Relaxed structures from a DFT study of CHCHCHCCH adsorbed on Hf/N-terminated HfN(100)

They can include metastable forms and reference structures, such as a clean host or a free molecule. Learned potentials proposed many of the starting structures, and made any amorphous part.

A slab (C5H4Hf40N40), relaxed in rev-vdW-DF2 with the first 40 atoms held:
89
Lattice="10.1277 0 0 0 10.1277 0 0 0 25" pbc="T T F"
N 0.01 0 6
Hf 5.074 0 6
N 3.048 1.013 6
Hf 8.112 1.013 6
Hf 1.023 2.026 6
N 6.087 2.026 6
Hf 4.061 3.038 6
N 9.125 3.038 6
N 2.035 4.051 6
Hf 7.099 4.051 6
Hf 0.01 5.064 6
N 5.074 5.064 6
Hf 3.048 6.077 6
N 8.112 6.077 6
N 1.023 7.089 6
Hf 6.087 7.089 6
N 4.061 8.102 6
Hf 9.125 8.102 6
Hf 2.035 9.115 6
N 7.099 9.115 6
Hf 0.01 0 8.265
N 5.074 0 8.265
Hf 3.048 1.013 8.265
N 8.112 1.013 8.265
N 1.023 2.026 8.265
Hf 6.087 2.026 8.265
N 4.061 3.038 8.265
Hf 9.125 3.038 8.265
Hf 2.035 4.051 8.265
N 7.099 4.051 8.265
N 0.01 5.064 8.265
Hf 5.074 5.064 8.265
N 3.048 6.077 8.265
Hf 8.112 6.077 8.265
Hf 1.023 7.089 8.265
N 6.087 7.089 8.265
Hf 4.061 8.102 8.265
N 9.125 8.102 8.265
N 2.035 9.115 8.265
Hf 7.099 9.115 8.265
Hf 5.038 0.001 10.526
Hf 8.109 1.014 10.528
Hf 1.045 2.012 10.528
Hf 4.049 3.015 10.526
Hf 7.101 4.049 10.528
Hf 0.018 5.079 10.531
Hf 3.035 6.103 10.529
Hf 6.075 7.097 10.529
Hf 9.151 8.088 10.527
Hf 2.053 9.116 10.531
N 3.045 1.008 10.564
N 6.08 2.019 10.561
N 9.136 3.038 10.559
N 2.04 4.055 10.565
N 5.063 5.062 10.568
N 8.111 6.08 10.557
N 1.027 7.094 10.567
N 4.063 8.106 10.576
N 7.096 9.115 10.567
N 0.015 10.123 10.566
Hf 6.085 2.021 12.714
Hf 9.119 3.035 12.705
Hf 2.031 4.056 12.714
Hf 5.082 5.064 12.707
Hf 8.113 6.073 12.71
N 2.026 9.138 12.748
Hf 7.099 9.112 12.706
Hf 0.005 10.126 12.716
N 1.016 2.029 12.842
N 4.061 3.046 12.82
N 0.007 5.055 12.842
N 3.063 6.053 12.787
Hf 4.05 8.102 12.831
N 9.119 8.104 12.835
N 5.091 10.121 12.768
N 8.107 1.007 12.854
N 7.097 4.05 12.855
Hf 1.025 7.089 12.885
N 6.087 7.09 12.852
Hf 3.043 1.012 12.96
C 3.418 0.829 15.185
C 1.383 7.271 15.183
C 2.545 7.798 15.347
C 3.754 8.423 15.399
H 4.596 7.779 15.705
H 3.52 1.747 15.792
C 3.836 9.856 15.851
H 0.741 6.971 16.016
H 4.27 9.937 16.863

A slab (C5H4Hf40N40), relaxed in rev-vdW-DF2 with the first 40 atoms held:
89
Lattice="10.1277 0 0 0 10.1277 0 0 0 25" pbc="T T F"
N 0.01 0 6
Hf 5.074 0 6
N 3.048 1.013 6
Hf 8.112 1.013 6
Hf 1.023 2.026 6
N 6.087 2.026 6
Hf 4.061 3.038 6
N 9.125 3.038 6
N 2.035 4.051 6
Hf 7.099 4.051 6
Hf 0.01 5.064 6
N 5.074 5.064 6
Hf 3.048 6.077 6
N 8.112 6.077 6
N 1.023 7.089 6
Hf 6.087 7.089 6
N 4.061 8.102 6
Hf 9.125 8.102 6
Hf 2.035 9.115 6
N 7.099 9.115 6
Hf 0.01 0 8.265
N 5.074 0 8.265
Hf 3.048 1.013 8.265
N 8.112 1.013 8.265
N 1.023 2.026 8.265
Hf 6.087 2.026 8.265
N 4.061 3.038 8.265
Hf 9.125 3.038 8.265
Hf 2.035 4.051 8.265
N 7.099 4.051 8.265
N 0.01 5.064 8.265
Hf 5.074 5.064 8.265
N 3.048 6.077 8.265
Hf 8.112 6.077 8.265
Hf 1.023 7.089 8.265
N 6.087 7.089 8.265
Hf 4.061 8.102 8.265
N 9.125 8.102 8.265
N 2.035 9.115 8.265
Hf 7.099 9.115 8.265
Hf 5.062 0.028 10.536
Hf 8.094 1.009 10.515
Hf 1.059 2.032 10.519
Hf 4.066 3.02 10.502
Hf 7.074 4.045 10.515
Hf 0.025 5.063 10.527
Hf 3.049 6.05 10.547
Hf 6.079 7.089 10.536
Hf 9.125 8.094 10.53
Hf 2.049 9.133 10.531
N 0.012 0.007 10.559
N 3.051 1.015 10.617
N 6.093 2.025 10.564
N 9.126 3.034 10.569
N 2.042 4.048 10.582
N 5.07 5.062 10.589
N 8.108 6.062 10.559
N 1.033 7.091 10.566
N 4.06 8.104 10.58
N 7.089 9.117 10.556
N 4.119 3.034 12.647
N 0.946 1.989 12.717
Hf 9.12 3.039 12.704
Hf 8.106 6.084 12.704
Hf 1.016 7.07 12.715
Hf 4.059 8.111 12.728
Hf 7.107 9.108 12.701
Hf 0.009 10.109 12.698
N 8.125 1.001 12.804
Hf 2.046 4.019 12.845
N 7.12 4.07 12.767
Hf 5.052 5.024 12.826
N 3.046 6.107 12.832
N 2.039 9.127 12.847
N 5.065 0.004 12.852
Hf 6.12 2.022 12.874
N 0.011 5.048 12.862
N 6.078 7.084 12.857
N 9.126 8.097 12.859
Hf 3.037 1.119 12.974
C 2.536 2.513 14.812
C 6.23 2.292 15.181
H 1.496 2.367 15.163
C 5.434 3.286 15.328
C 3.024 3.735 15.286
C 4.431 4.207 15.296
H 4.62 5.206 15.713
H 2.366 4.38 15.891
H 6.595 1.638 15.977

A slab (C5H4Hf40N40), relaxed in rev-vdW-DF2 with the first 40 atoms held:
89
Lattice="10.1277 0 0 0 10.1277 0 0 0 25" pbc="T T F"
N 0.01 0 6
Hf 5.074 0 6
N 3.048 1.013 6
Hf 8.112 1.013 6
Hf 1.023 2.026 6
N 6.087 2.026 6
Hf 4.061 3.038 6
N 9.125 3.038 6
N 2.035 4.051 6
Hf 7.099 4.051 6
Hf 0.01 5.064 6
N 5.074 5.064 6
Hf 3.048 6.077 6
N 8.112 6.077 6
N 1.023 7.089 6
Hf 6.087 7.089 6
N 4.061 8.102 6
Hf 9.125 8.102 6
Hf 2.035 9.115 6
N 7.099 9.115 6
Hf 0.01 0 8.265
N 5.074 0 8.265
Hf 3.048 1.013 8.265
N 8.112 1.013 8.265
N 1.023 2.026 8.265
Hf 6.087 2.026 8.265
N 4.061 3.038 8.265
Hf 9.125 3.038 8.265
Hf 2.035 4.051 8.265
N 7.099 4.051 8.265
N 0.01 5.064 8.265
Hf 5.074 5.064 8.265
N 3.048 6.077 8.265
Hf 8.112 6.077 8.265
Hf 1.023 7.089 8.265
N 6.087 7.089 8.265
Hf 4.061 8.102 8.265
N 9.125 8.102 8.265
N 2.035 9.115 8.265
Hf 7.099 9.115 8.265
Hf 5.092 0.026 10.522
Hf 8.103 1.019 10.525
Hf 1.042 2.044 10.522
Hf 4.081 3.064 10.536
Hf 7.064 4.042 10.517
Hf 0.023 5.055 10.52
Hf 3.058 6.04 10.503
Hf 6.067 7.063 10.533
Hf 9.117 8.116 10.527
Hf 2.03 9.114 10.519
N 0.015 0.016 10.553
N 3.056 1.017 10.565
N 6.091 2.025 10.583
N 9.118 3.042 10.577
N 2.041 4.051 10.606
N 5.072 5.069 10.617
N 8.11 6.069 10.577
N 1.024 7.083 10.563
N 4.059 8.102 10.573
N 7.087 9.11 10.56
Hf 3.052 1.006 12.713
N 4.077 2.946 12.714
Hf 9.139 3.032 12.716
N 7.125 4.063 12.747
Hf 8.095 6.082 12.713
N 3.016 6.154 12.677
Hf 1.006 7.109 12.702
Hf 4.064 8.09 12.71
Hf 7.11 9.118 12.707
Hf 0.011 10.121 12.697
N 8.124 1.014 12.82
N 1.027 2.028 12.841
N 0.004 5.074 12.84
N 6.084 7.094 12.831
N 2.039 9.112 12.85
N 5.073 10.115 12.828
Hf 6.105 2.037 12.927
Hf 2.039 4.093 12.941
N 9.116 8.103 12.859
Hf 5.008 5.011 13.026
C 3.21 4.448 14.812
H 3.547 3.422 15.07
C 6.177 2.336 15.225
C 4.177 5.356 15.28
C 5.885 3.582 15.421
H 3.983 6.429 15.428
C 5.546 4.901 15.532
H 6.298 5.623 15.874
H 6.266 1.612 16.045

A slab (C5H4Hf40N40), relaxed in rev-vdW-DF2 with the first 40 atoms held:
89
Lattice="10.1277 0 0 0 10.1277 0 0 0 25" pbc="T T F"
N 0.01 0 6
Hf 5.074 0 6
N 3.048 1.013 6
Hf 8.112 1.013 6
Hf 1.023 2.026 6
N 6.087 2.026 6
Hf 4.061 3.038 6
N 9.125 3.038 6
N 2.035 4.051 6
Hf 7.099 4.051 6
Hf 0.01 5.064 6
N 5.074 5.064 6
Hf 3.048 6.077 6
N 8.112 6.077 6
N 1.023 7.089 6
Hf 6.087 7.089 6
N 4.061 8.102 6
Hf 9.125 8.102 6
Hf 2.035 9.115 6
N 7.099 9.115 6
Hf 0.01 0 8.265
N 5.074 0 8.265
Hf 3.048 1.013 8.265
N 8.112 1.013 8.265
N 1.023 2.026 8.265
Hf 6.087 2.026 8.265
N 4.061 3.038 8.265
Hf 9.125 3.038 8.265
Hf 2.035 4.051 8.265
N 7.099 4.051 8.265
N 0.01 5.064 8.265
Hf 5.074 5.064 8.265
N 3.048 6.077 8.265
Hf 8.112 6.077 8.265
Hf 1.023 7.089 8.265
N 6.087 7.089 8.265
Hf 4.061 8.102 8.265
N 9.125 8.102 8.265
N 2.035 9.115 8.265
Hf 7.099 9.115 8.265
Hf 5.066 0.046 10.535
Hf 8.081 1.025 10.513
Hf 1.06 2.032 10.505
Hf 4.077 3.03 10.502
Hf 7.054 4.042 10.511
Hf 0.032 5.059 10.523
Hf 3.067 6.04 10.538
Hf 6.072 7.076 10.535
Hf 9.12 8.108 10.527
Hf 2.046 9.126 10.525
N 0.01 0.02 10.552
N 3.045 1.009 10.614
N 6.092 2.023 10.577
N 9.124 3.037 10.568
N 2.037 4.05 10.618
N 5.072 5.067 10.615
N 8.114 6.07 10.569
N 1.032 7.084 10.564
N 4.063 8.111 10.593
N 7.08 9.115 10.564
N 4.049 3.009 12.621
N 0.944 2 12.69
Hf 9.122 3.034 12.701
N 7.19 4.08 12.706
Hf 8.118 6.099 12.705
Hf 1.005 7.097 12.707
Hf 4.054 8.1 12.73
Hf 7.114 9.125 12.706
Hf 0.001 10.099 12.683
N 5.069 0.023 12.844
N 8.116 1.015 12.78
N 0.024 5.045 12.842
N 3.026 6.117 12.789
Hf 2.073 4.022 12.889
N 6.07 7.074 12.855
N 9.116 8.106 12.877
N 2.046 9.132 12.854
Hf 3.027 1.086 12.958
Hf 5.075 4.966 12.952
Hf 6.095 2.105 13.057
C 2.496 2.402 14.82
C 5.392 3.505 14.834
H 1.487 2.168 15.206
C 6.128 2.453 15.216
C 4.226 4.259 15.217
C 2.939 3.617 15.362
H 4.364 5.192 15.779
H 2.253 4.174 16.022
H 6.072 2.027 16.229

A slab (C5H4Hf40N40), relaxed in rev-vdW-DF2 with the first 40 atoms held:
89
Lattice="10.1277 0 0 0 10.1277 0 0 0 25" pbc="T T F"
N 0.01 0 6
Hf 5.074 0 6
N 3.048 1.013 6
Hf 8.112 1.013 6
Hf 1.023 2.026 6
N 6.087 2.026 6
Hf 4.061 3.038 6
N 9.125 3.038 6
N 2.035 4.051 6
Hf 7.099 4.051 6
Hf 0.01 5.064 6
N 5.074 5.064 6
Hf 3.048 6.077 6
N 8.112 6.077 6
N 1.023 7.089 6
Hf 6.087 7.089 6
N 4.061 8.102 6
Hf 9.125 8.102 6
Hf 2.035 9.115 6
N 7.099 9.115 6
Hf 0.01 0 8.265
N 5.074 0 8.265
Hf 3.048 1.013 8.265
N 8.112 1.013 8.265
N 1.023 2.026 8.265
Hf 6.087 2.026 8.265
N 4.061 3.038 8.265
Hf 9.125 3.038 8.265
Hf 2.035 4.051 8.265
N 7.099 4.051 8.265
N 0.01 5.064 8.265
Hf 5.074 5.064 8.265
N 3.048 6.077 8.265
Hf 8.112 6.077 8.265
Hf 1.023 7.089 8.265
N 6.087 7.089 8.265
Hf 4.061 8.102 8.265
N 9.125 8.102 8.265
N 2.035 9.115 8.265
Hf 7.099 9.115 8.265
Hf 5.089 0.02 10.514
Hf 8.14 1.037 10.514
Hf 0.969 2.018 10.522
Hf 4.077 3.034 10.522
Hf 7.124 4.006 10.512
Hf 10.116 5.028 10.528
Hf 3.043 6.091 10.531
Hf 6.075 7.078 10.516
Hf 9.147 8.142 10.512
Hf 2.006 9.137 10.517
N 0.011 0.004 10.586
N 3.043 1.016 10.586
N 6.091 2.022 10.619
N 9.122 3.035 10.618
N 2.033 4.049 10.592
N 5.083 5.045 10.554
N 8.11 6.085 10.58
N 1.012 7.085 10.579
N 4.053 8.131 10.553
N 7.103 9.111 10.574
N 8.061 0.947 12.67
Hf 3.064 1.008 12.716
N 1.083 2.068 12.726
Hf 2.011 4.068 12.728
N 7.101 4.123 12.681
Hf 5.052 5.094 12.694
Hf 8.108 6.062 12.709
Hf 1.036 7.119 12.716
Hf 4.072 8.085 12.693
Hf 7.083 9.097 12.709
N 5.072 0.005 12.832
N 4.064 3.039 12.836
N 10.117 5.056 12.823
N 9.123 8.098 12.791
N 2.043 9.124 12.778
Hf 6.13 2.023 12.95
N 3.028 6.082 12.871
N 6.097 7.083 12.861
Hf 10.11 0.072 13.113
Hf 9.069 2.929 13.265
C 7.083 2.651 14.892
C 9.767 1.357 14.956
H 6.234 3.371 15.036
C 0.2 0.162 15.241
C 9.513 2.614 15.597
C 8.168 3.122 15.632
H 0.092 3.013 16.334
H 8.043 4 16.282
H 0.499 9.984 16.252
